Relaxed structures from a DFT study of the ligand transfer O* + COF2 → O-COF* + F*, which hands F to a top Zn atom (originally bonded to 3 O) on bare wurtzite ZnO(10-10)

They can include metastable forms and reference structures, such as a clean host or a free molecule. Learned potentials proposed many of the starting structures, and made any amorphous part.

A slab (CF2O65Zn64), relaxed in r2SCAN+rVV10 with the first 64 atoms held:
132
Lattice="12.232 0 0 -5.4269 10.9622 0 0 0 25" pbc="T T F"
O 2.527 0.332 6
O 8.643 0.332 6
O 4.228 3.072 6
O 10.344 3.072 6
O -0.187 5.813 6
O 5.929 5.813 6
O 1.514 8.554 6
O 7.63 8.554 6
Zn 0.992 1.289 6.344
Zn 7.108 1.289 6.344
Zn 2.693 4.03 6.344
Zn 8.809 4.03 6.344
Zn -1.722 6.77 6.344
Zn 4.394 6.77 6.344
Zn -0.02 9.511 6.344
Zn 6.096 9.511 6.344
Zn 3.892 1.382 6.815
Zn 10.008 1.382 6.815
Zn -0.522 4.123 6.815
Zn 5.593 4.123 6.815
Zn 1.179 6.863 6.815
Zn 7.295 6.863 6.815
Zn -3.236 9.604 6.815
Zn 2.88 9.604 6.815
O 5.562 0.35 6.964
O 11.678 0.35 6.964
O 1.147 3.091 6.964
O 7.263 3.091 6.964
O 2.848 5.832 6.964
O 8.964 5.832 6.964
O -1.566 8.572 6.964
O 4.55 8.572 6.964
O 3.349 1.715 8.765
O 9.465 1.715 8.765
O -1.066 4.455 8.765
O 5.05 4.455 8.765
O 0.635 7.196 8.765
O 6.751 7.196 8.765
O -3.779 9.936 8.765
O 2.336 9.936 8.765
Zn 6.102 0.01 8.878
Zn 12.218 0.01 8.878
Zn 1.687 2.75 8.878
Zn 7.803 2.75 8.878
Zn 3.389 5.491 8.878
Zn 9.505 5.491 8.878
Zn -1.026 8.231 8.878
Zn 5.09 8.231 8.878
Zn 3.021 0.02 9.675
Zn 9.136 0.02 9.675
Zn 4.722 2.76 9.675
Zn 10.838 2.76 9.675
Zn 0.307 5.501 9.675
Zn 6.423 5.501 9.675
Zn 2.008 8.242 9.675
Zn 8.124 8.242 9.675
O 0.285 1.722 9.758
O 6.401 1.722 9.758
O 1.986 4.463 9.758
O 8.102 4.463 9.758
O -2.428 7.203 9.758
O 3.688 7.203 9.758
O -0.727 9.944 9.758
O 5.389 9.944 9.758
O 2.491 0.344 11.562
O 8.606 0.35 11.559
Zn 0.82 1.395 11.638
Zn 6.928 1.393 11.642
O 4.192 3.089 11.56
O 10.31 3.09 11.56
Zn 2.516 4.134 11.643
Zn 8.632 4.132 11.641
O -0.218 5.832 11.559
O 5.894 5.83 11.558
Zn -1.896 6.873 11.641
Zn 4.217 6.87 11.639
O 1.478 8.572 11.559
O 7.597 8.573 11.557
Zn -0.2 9.613 11.643
Zn 5.922 9.612 11.634
Zn 3.893 1.375 12.442
Zn 10.005 1.38 12.439
Zn -0.521 4.121 12.441
Zn 5.595 4.118 12.44
Zn 1.18 6.862 12.447
Zn 7.304 6.857 12.436
Zn 2.875 9.602 12.441
O 11.67 0.348 12.542
O 8.965 5.825 12.55
O 4.542 8.573 12.543
Zn -3.233 9.592 12.45
O 5.558 0.344 12.555
O 1.143 3.087 12.554
O 7.26 3.086 12.553
O 2.844 5.829 12.555
O -1.569 8.565 12.556
O 6.756 7.19 14.334
O 3.351 1.711 14.355
O 9.471 1.706 14.358
O -1.066 4.464 14.352
O 5.054 4.451 14.353
O 0.638 7.2 14.359
O -3.778 9.931 14.361
O 2.348 9.932 14.359
Zn -0.003 0.028 14.465
Zn 6.101 0.005 14.503
Zn 7.801 2.75 14.502
Zn 1.686 2.754 14.503
Zn 3.387 5.49 14.505
Zn 9.496 5.503 14.503
Zn -1.04 8.228 14.508
Zn 5.087 8.217 14.466
Zn 4.901 2.648 14.971
Zn -1.223 2.665 14.972
Zn 0.483 5.397 14.975
Zn 6.599 5.395 14.972
Zn -3.959 8.14 15.028
Zn 2.186 8.131 14.989
Zn -2.231 10.871 14.978
Zn 3.884 10.873 14.986
O 0.312 1.704 15.312
O 6.439 1.695 15.317
O 2.02 4.443 15.321
O 8.137 4.44 15.316
O -2.406 7.187 15.329
O 3.731 7.183 15.313
O -0.692 9.919 15.319
O 5.441 9.917 15.299
F 6.755 8.393 17.11
C 6.04 9.45 17.547
F 6.851 10.484 17.532
O 4.98 9.385 18.038

A slab (CF2O65Zn64), relaxed in r2SCAN+rVV10 with the first 64 atoms held:
132
Lattice="12.232 0 0 -5.4269 10.9622 0 0 0 25" pbc="T T F"
O 2.527 0.332 6
O 8.643 0.332 6
O 4.228 3.072 6
O 10.344 3.072 6
O -0.187 5.813 6
O 5.929 5.813 6
O 1.514 8.554 6
O 7.63 8.554 6
Zn 0.992 1.289 6.344
Zn 7.108 1.289 6.344
Zn 2.693 4.03 6.344
Zn 8.809 4.03 6.344
Zn -1.722 6.77 6.344
Zn 4.394 6.77 6.344
Zn -0.02 9.511 6.344
Zn 6.096 9.511 6.344
Zn 3.892 1.382 6.815
Zn 10.008 1.382 6.815
Zn -0.522 4.123 6.815
Zn 5.593 4.123 6.815
Zn 1.179 6.863 6.815
Zn 7.295 6.863 6.815
Zn -3.236 9.604 6.815
Zn 2.88 9.604 6.815
O 5.562 0.35 6.964
O 11.678 0.35 6.964
O 1.147 3.091 6.964
O 7.263 3.091 6.964
O 2.848 5.832 6.964
O 8.964 5.832 6.964
O -1.566 8.572 6.964
O 4.55 8.572 6.964
O 3.349 1.715 8.765
O 9.465 1.715 8.765
O -1.066 4.455 8.765
O 5.05 4.455 8.765
O 0.635 7.196 8.765
O 6.751 7.196 8.765
O -3.779 9.936 8.765
O 2.336 9.936 8.765
Zn 6.102 0.01 8.878
Zn 12.218 0.01 8.878
Zn 1.687 2.75 8.878
Zn 7.803 2.75 8.878
Zn 3.389 5.491 8.878
Zn 9.505 5.491 8.878
Zn -1.026 8.231 8.878
Zn 5.09 8.231 8.878
Zn 3.021 0.02 9.675
Zn 9.136 0.02 9.675
Zn 4.722 2.76 9.675
Zn 10.838 2.76 9.675
Zn 0.307 5.501 9.675
Zn 6.423 5.501 9.675
Zn 2.008 8.242 9.675
Zn 8.124 8.242 9.675
O 0.285 1.722 9.758
O 6.401 1.722 9.758
O 1.986 4.463 9.758
O 8.102 4.463 9.758
O -2.428 7.203 9.758
O 3.688 7.203 9.758
O -0.727 9.944 9.758
O 5.389 9.944 9.758
O 5.87 5.825 11.532
O 7.612 8.587 11.536
O 2.508 0.3 11.595
O 8.61 0.384 11.564
Zn 0.839 1.36 11.635
Zn 6.912 1.386 11.622
O 4.225 3.096 11.598
O 10.326 3.071 11.558
Zn 2.531 4.127 11.634
Zn 8.663 4.098 11.599
O -0.212 5.817 11.569
Zn -1.866 6.893 11.62
Zn 4.213 6.891 11.641
O 1.458 8.579 11.559
Zn 5.929 9.606 11.637
Zn -0.228 9.624 11.66
Zn 7.304 6.852 12.371
Zn 2.845 9.633 12.436
Zn 3.88 1.377 12.47
Zn 10.063 1.362 12.463
O 1.167 3.064 12.534
O 7.238 3.124 12.519
Zn -0.498 4.082 12.451
Zn 5.575 4.188 12.522
O 8.968 5.798 12.491
Zn 1.178 6.867 12.454
O 4.505 8.604 12.515
O 11.706 0.324 12.565
O 5.563 0.358 12.582
O 2.85 5.823 12.552
O -1.579 8.559 12.584
Zn -3.278 9.562 12.561
O 6.749 7.201 14.164
O 9.447 1.73 14.336
Zn 7.722 2.571 14.296
O -1.071 4.463 14.329
Zn -2.606 5.642 14.304
O 3.328 1.704 14.393
O 0.641 7.212 14.373
Zn 5.127 8.264 14.425
O 2.322 9.949 14.365
Zn 6.071 0.012 14.544
Zn 12.218 0.024 14.54
Zn 1.625 2.732 14.496
O 5.154 4.499 14.487
Zn 3.392 5.479 14.483
O -3.823 9.842 14.482
Zn -1.06 8.242 14.552
Zn 4.836 2.682 15.024
Zn 0.485 5.391 14.959
Zn 2.224 8.127 14.964
Zn -2.299 10.849 15.017
Zn 3.884 10.885 14.971
O 0.228 1.746 15.306
O 6.41 1.742 15.35
Zn -1.346 2.739 15.261
O 2.027 4.429 15.285
O -2.432 7.177 15.334
O 3.779 7.174 15.267
Zn 8.109 8.041 15.321
O -0.723 9.942 15.349
O 5.405 9.925 15.315
O 8.148 4.412 15.428
Zn 6.324 5.74 15.371
C 8.618 4.016 16.557
F 7.086 6.88 16.696
O 9.682 3.458 16.779
F 7.807 4.234 17.579

A slab (CF2O65Zn64), relaxed in r2SCAN+rVV10 with the first 64 atoms held:
132
Lattice="12.232 0 0 -5.4269 10.9622 0 0 0 25" pbc="T T F"
O 2.527 0.332 6
O 8.643 0.332 6
O 4.228 3.072 6
O 10.344 3.072 6
O -0.187 5.813 6
O 5.929 5.813 6
O 1.514 8.554 6
O 7.63 8.554 6
Zn 0.992 1.289 6.344
Zn 7.108 1.289 6.344
Zn 2.693 4.03 6.344
Zn 8.809 4.03 6.344
Zn -1.722 6.77 6.344
Zn 4.394 6.77 6.344
Zn -0.02 9.511 6.344
Zn 6.096 9.511 6.344
Zn 3.892 1.382 6.815
Zn 10.008 1.382 6.815
Zn -0.522 4.123 6.815
Zn 5.593 4.123 6.815
Zn 1.179 6.863 6.815
Zn 7.295 6.863 6.815
Zn -3.236 9.604 6.815
Zn 2.88 9.604 6.815
O 5.562 0.35 6.964
O 11.678 0.35 6.964
O 1.147 3.091 6.964
O 7.263 3.091 6.964
O 2.848 5.832 6.964
O 8.964 5.832 6.964
O -1.566 8.572 6.964
O 4.55 8.572 6.964
O 3.349 1.715 8.765
O 9.465 1.715 8.765
O -1.066 4.455 8.765
O 5.05 4.455 8.765
O 0.635 7.196 8.765
O 6.751 7.196 8.765
O -3.779 9.936 8.765
O 2.336 9.936 8.765
Zn 6.102 0.01 8.878
Zn 12.218 0.01 8.878
Zn 1.687 2.75 8.878
Zn 7.803 2.75 8.878
Zn 3.389 5.491 8.878
Zn 9.505 5.491 8.878
Zn -1.026 8.231 8.878
Zn 5.09 8.231 8.878
Zn 3.021 0.02 9.675
Zn 9.136 0.02 9.675
Zn 4.722 2.76 9.675
Zn 10.838 2.76 9.675
Zn 0.307 5.501 9.675
Zn 6.423 5.501 9.675
Zn 2.008 8.242 9.675
Zn 8.124 8.242 9.675
O 0.285 1.722 9.758
O 6.401 1.722 9.758
O 1.986 4.463 9.758
O 8.102 4.463 9.758
O -2.428 7.203 9.758
O 3.688 7.203 9.758
O -0.727 9.944 9.758
O 5.389 9.944 9.758
O 2.481 0.359 11.536
O 7.598 8.553 11.537
O 8.584 0.357 11.552
Zn 0.813 1.393 11.633
Zn 6.909 1.396 11.626
O 4.176 3.066 11.587
O 10.315 3.082 11.566
Zn 8.654 4.151 11.619
O -0.193 5.801 11.571
O 5.921 5.865 11.598
Zn -1.881 6.84 11.639
Zn 4.221 6.875 11.63
O 1.522 8.564 11.571
Zn -0.169 9.586 11.612
Zn 5.959 9.612 11.617
Zn 2.503 4.126 11.654
Zn 5.547 4.151 12.445
Zn -3.171 9.562 12.389
O 5.51 0.359 12.485
O 11.627 0.358 12.527
Zn 3.811 1.365 12.532
Zn 9.959 1.374 12.473
O 7.225 3.121 12.48
Zn -0.512 4.094 12.47
Zn 1.193 6.855 12.459
Zn 7.339 6.901 12.532
O -1.517 8.532 12.518
O 4.561 8.593 12.548
Zn 2.891 9.638 12.489
O 1.163 3.057 12.607
O 2.877 5.818 12.583
O 8.966 5.818 12.559
O -3.816 9.942 14.146
Zn 0.109 0.113 14.344
O 9.436 1.771 14.346
Zn 7.818 2.935 14.34
Zn 0.485 10.849 14.348
O 5.1 4.376 14.425
O -1.085 4.461 14.367
O 0.631 7.189 14.362
Zn 5.071 8.121 14.369
O 2.28 9.923 14.353
O 3.401 1.614 14.506
Zn 3.412 5.448 14.538
Zn 9.483 5.543 14.524
O 6.809 7.289 14.459
Zn -1.076 8.226 14.501
Zn 1.745 2.712 14.575
Zn 5.011 2.525 14.992
Zn -1.244 2.661 14.991
Zn 0.471 5.385 14.975
Zn 6.577 5.485 15.022
Zn 2.169 8.132 14.985
O 6.644 1.562 15.198
Zn 8.381 0.485 15.346
O 0.289 1.697 15.344
O 2.014 4.438 15.335
O 8.102 4.489 15.35
O -2.445 7.211 15.307
O 3.734 7.19 15.324
Zn -3.934 8.36 15.344
O -0.77 9.911 15.331
O 5.434 9.92 15.368
Zn -2.456 10.766 15.361
C 5.001 10.121 16.54
F -3.591 9.802 16.682
O 4.018 10.787 16.879
F 5.677 9.531 17.509

A slab (CF2O65Zn64), relaxed in r2SCAN+rVV10 with the first 64 atoms held:
132
Lattice="12.232 0 0 -5.4269 10.9622 0 0 0 25" pbc="T T F"
O 2.527 0.332 6
O 8.643 0.332 6
O 4.228 3.072 6
O 10.344 3.072 6
O -0.187 5.813 6
O 5.929 5.813 6
O 1.514 8.554 6
O 7.63 8.554 6
Zn 0.992 1.289 6.344
Zn 7.108 1.289 6.344
Zn 2.693 4.03 6.344
Zn 8.809 4.03 6.344
Zn -1.722 6.77 6.344
Zn 4.394 6.77 6.344
Zn -0.02 9.511 6.344
Zn 6.096 9.511 6.344
Zn 3.892 1.382 6.815
Zn 10.008 1.382 6.815
Zn -0.522 4.123 6.815
Zn 5.593 4.123 6.815
Zn 1.179 6.863 6.815
Zn 7.295 6.863 6.815
Zn -3.236 9.604 6.815
Zn 2.88 9.604 6.815
O 5.562 0.35 6.964
O 11.678 0.35 6.964
O 1.147 3.091 6.964
O 7.263 3.091 6.964
O 2.848 5.832 6.964
O 8.964 5.832 6.964
O -1.566 8.572 6.964
O 4.55 8.572 6.964
O 3.349 1.715 8.765
O 9.465 1.715 8.765
O -1.066 4.455 8.765
O 5.05 4.455 8.765
O 0.635 7.196 8.765
O 6.751 7.196 8.765
O -3.779 9.936 8.765
O 2.336 9.936 8.765
Zn 6.102 0.01 8.878
Zn 12.218 0.01 8.878
Zn 1.687 2.75 8.878
Zn 7.803 2.75 8.878
Zn 3.389 5.491 8.878
Zn 9.505 5.491 8.878
Zn -1.026 8.231 8.878
Zn 5.09 8.231 8.878
Zn 3.021 0.02 9.675
Zn 9.136 0.02 9.675
Zn 4.722 2.76 9.675
Zn 10.838 2.76 9.675
Zn 0.307 5.501 9.675
Zn 6.423 5.501 9.675
Zn 2.008 8.242 9.675
Zn 8.124 8.242 9.675
O 0.285 1.722 9.758
O 6.401 1.722 9.758
O 1.986 4.463 9.758
O 8.102 4.463 9.758
O -2.428 7.203 9.758
O 3.688 7.203 9.758
O -0.727 9.944 9.758
O 5.389 9.944 9.758
O 2.507 0.366 11.536
O 7.571 8.565 11.533
O 8.585 0.358 11.558
Zn 0.825 1.385 11.637
O 4.211 3.04 11.596
O 10.312 3.124 11.563
Zn 2.541 4.1 11.634
Zn 8.614 4.126 11.622
O -0.205 5.812 11.558
O 5.925 5.836 11.598
Zn -1.868 6.84 11.599
Zn 4.23 6.867 11.635
O 1.49 8.558 11.569
Zn -0.165 9.634 11.619
Zn 5.914 9.63 11.64
Zn 6.899 1.404 11.661
Zn 9.974 1.411 12.435
Zn -3.227 9.594 12.372
O 11.635 0.382 12.514
Zn -0.471 4.105 12.464
Zn 5.581 4.118 12.47
O 2.869 5.803 12.535
O 8.94 5.864 12.519
Zn 1.204 6.822 12.451
Zn 7.277 6.927 12.52
O -1.563 8.54 12.491
Zn 2.878 9.609 12.454
O 5.551 0.337 12.586
Zn 3.851 1.34 12.562
O 1.173 3.065 12.564
O 7.264 3.099 12.582
O 4.55 8.564 12.552
O -3.782 9.942 14.164
O -1.087 4.473 14.336
Zn 9.419 5.317 14.299
O 0.633 7.204 14.328
Zn -0.9 8.385 14.302
Zn 0.023 0.043 14.423
O 9.449 1.725 14.365
O 5.028 4.444 14.393
O 2.343 9.952 14.374
O 3.302 1.62 14.483
Zn 1.685 2.764 14.538
Zn 7.774 2.752 14.545
Zn 3.324 5.471 14.497
O 6.859 7.238 14.488
Zn 5.097 8.216 14.481
Zn 6.068 0.021 14.553
Zn 4.827 2.627 15.015
Zn -1.222 2.666 14.97
Zn 6.536 5.421 15.028
Zn 2.192 8.13 14.958
Zn 3.927 10.866 14.963
O 0.299 1.704 15.313
O 6.404 1.722 15.348
O 1.927 4.484 15.306
Zn 0.353 5.478 15.26
O 3.733 7.167 15.286
O -0.731 9.918 15.335
O 5.481 9.912 15.265
Zn -2.422 10.782 15.322
O 8.111 4.482 15.352
O -2.383 7.152 15.429
Zn 8.024 8.482 15.372
C -1.911 6.757 16.558
F -3.446 9.622 16.696
O -0.848 6.197 16.78
F -2.72 6.979 17.581

A slab (CF2O65Zn64), relaxed in r2SCAN+rVV10 with the first 64 atoms held:
132
Lattice="12.232 0 0 -5.4269 10.9622 0 0 0 25" pbc="T T F"
O 2.527 0.332 6
O 8.643 0.332 6
O 4.228 3.072 6
O 10.344 3.072 6
O -0.187 5.813 6
O 5.929 5.813 6
O 1.514 8.554 6
O 7.63 8.554 6
Zn 0.992 1.289 6.344
Zn 7.108 1.289 6.344
Zn 2.693 4.03 6.344
Zn 8.809 4.03 6.344
Zn -1.722 6.77 6.344
Zn 4.394 6.77 6.344
Zn -0.02 9.511 6.344
Zn 6.096 9.511 6.344
Zn 3.892 1.382 6.815
Zn 10.008 1.382 6.815
Zn -0.522 4.123 6.815
Zn 5.593 4.123 6.815
Zn 1.179 6.863 6.815
Zn 7.295 6.863 6.815
Zn -3.236 9.604 6.815
Zn 2.88 9.604 6.815
O 5.562 0.35 6.964
O 11.678 0.35 6.964
O 1.147 3.091 6.964
O 7.263 3.091 6.964
O 2.848 5.832 6.964
O 8.964 5.832 6.964
O -1.566 8.572 6.964
O 4.55 8.572 6.964
O 3.349 1.715 8.765
O 9.465 1.715 8.765
O -1.066 4.455 8.765
O 5.05 4.455 8.765
O 0.635 7.196 8.765
O 6.751 7.196 8.765
O -3.779 9.936 8.765
O 2.336 9.936 8.765
Zn 6.102 0.01 8.878
Zn 12.218 0.01 8.878
Zn 1.687 2.75 8.878
Zn 7.803 2.75 8.878
Zn 3.389 5.491 8.878
Zn 9.505 5.491 8.878
Zn -1.026 8.231 8.878
Zn 5.09 8.231 8.878
Zn 3.021 0.02 9.675
Zn 9.136 0.02 9.675
Zn 4.722 2.76 9.675
Zn 10.838 2.76 9.675
Zn 0.307 5.501 9.675
Zn 6.423 5.501 9.675
Zn 2.008 8.242 9.675
Zn 8.124 8.242 9.675
O 0.285 1.722 9.758
O 6.401 1.722 9.758
O 1.986 4.463 9.758
O 8.102 4.463 9.758
O -2.428 7.203 9.758
O 3.688 7.203 9.758
O -0.727 9.944 9.758
O 5.389 9.944 9.758
O 5.87 5.825 11.533
O 7.612 8.587 11.536
O 2.508 0.3 11.595
O 8.611 0.384 11.564
Zn 0.839 1.36 11.635
Zn 6.912 1.386 11.622
O 4.225 3.095 11.598
O 10.326 3.071 11.558
Zn 2.531 4.126 11.634
Zn 8.663 4.098 11.599
O -0.212 5.817 11.569
Zn -1.866 6.893 11.62
Zn 4.213 6.891 11.641
O 1.458 8.579 11.558
Zn 5.929 9.606 11.637
Zn -0.228 9.624 11.66
Zn 7.304 6.852 12.371
Zn 2.845 9.633 12.436
Zn 3.88 1.377 12.47
Zn 10.063 1.362 12.464
O 1.167 3.064 12.534
O 7.238 3.124 12.519
Zn -0.498 4.082 12.451
Zn 5.576 4.188 12.521
O 8.968 5.798 12.491
Zn 1.177 6.867 12.455
O 4.505 8.604 12.514
O 11.706 0.324 12.565
O 5.563 0.358 12.582
O 2.849 5.823 12.552
O -1.578 8.559 12.584
Zn -3.278 9.562 12.561
O 6.749 7.201 14.164
O 9.447 1.73 14.336
Zn 7.722 2.572 14.296
O -1.07 4.463 14.329
Zn -2.606 5.642 14.304
O 3.328 1.704 14.393
O 0.642 7.212 14.374
Zn 5.127 8.265 14.424
O 2.322 9.949 14.366
Zn 6.072 0.012 14.544
Zn 12.218 0.024 14.54
Zn 1.625 2.731 14.496
O 5.154 4.499 14.488
Zn 3.392 5.478 14.482
O -3.824 9.842 14.482
Zn -1.06 8.242 14.552
Zn 4.837 2.681 15.025
Zn 0.486 5.392 14.959
Zn 2.226 8.126 14.964
Zn -2.299 10.849 15.016
Zn 3.884 10.885 14.97
O 0.228 1.746 15.307
O 6.41 1.741 15.35
Zn -1.346 2.739 15.261
O 2.027 4.428 15.285
O -2.432 7.176 15.334
O 3.78 7.173 15.267
Zn 8.11 8.04 15.321
O -0.723 9.942 15.349
O 5.405 9.925 15.315
O 8.148 4.412 15.428
Zn 6.32 5.742 15.372
C 8.619 4.016 16.557
F 7.086 6.88 16.696
O 9.683 3.458 16.78
F 7.809 4.234 17.579
